Relaxed structures: KAuH3

In KAuH3, a fraction x of the Au atoms was replaced by Ag. Every composition used one cell of 10 atoms with 2 of these sites, and the atoms and the lattice relaxed.

KAuH3 (I4/mmm), relaxed in HSE06:
{"group": "I4/mmm", "cell": {"a": 5.96, "c": 8.569}, "sites": [["Au", "2a", 0, 0, 0], ["Au", "2b", 0, 0, 0.5], ["H", "4e", 0, 0, 0.1935], ["H", "8h", 0.1952, 0.1952, 0.5], ["K", "4d", 0, 0.5, 0.25]]}

KAuH3 (I4/mmm), relaxed in r2SCAN:
{"group": "I4/mmm", "cell": {"a": 5.843, "c": 8.455}, "sites": [["Au", "2a", 0, 0, 0], ["Au", "2b", 0, 0, 0.5], ["H", "4e", 0, 0, 0.196], ["H", "8h", 0.2002, 0.2002, 0.5], ["K", "4d", 0, 0.5, 0.25]]}

K2AgAuH6 (I4/mmm), relaxed in PBEsol:
{"group": "I4/mmm", "cell": {"a": 5.596, "c": 8.604}, "sites": [["Ag", "2a", 0, 0, 0], ["Au", "2b", 0, 0, 0.5], ["H", "4e", 0, 0, 0.1997], ["H", "8h", 0.2118, 0.2118, 0.5], ["K", "4d", 0, 0.5, 0.25]]}

K2AgAuH6 (I4/mmm), relaxed in r2SCAN:
{"group": "I4/mmm", "cell": {"a": 5.697, "c": 8.816}, "sites": [["Ag", "2a", 0, 0, 0], ["Au", "2b", 0, 0, 0.5], ["H", "4e", 0, 0, 0.1944], ["H", "8h", 0.2056, 0.2056, 0.5], ["K", "4d", 0, 0.5, 0.25]]}

KAgH3 (I4/mmm), relaxed in HSE06:
{"group": "I4/mmm", "cell": {"a": 5.765, "c": 8.764}, "sites": [["Ag", "2a", 0, 0, 0], ["Ag", "2b", 0, 0, 0.5], ["H", "4e", 0, 0, 0.1969], ["H", "8h", 0.2045, 0.2045, 0.5], ["K", "4d", 0, 0.5, 0.25]]}

KAgH3 (I4/mmm), relaxed in PBEsol:
{"group": "I4/mmm", "cell": {"a": 5.481, "c": 8.475}, "sites": [["Ag", "2a", 0, 0, 0], ["Ag", "2b", 0, 0, 0.5], ["H", "4e", 0, 0, 0.2046], ["H", "8h", 0.2235, 0.2235, 0.5], ["K", "4d", 0, 0.5, 0.25]]}
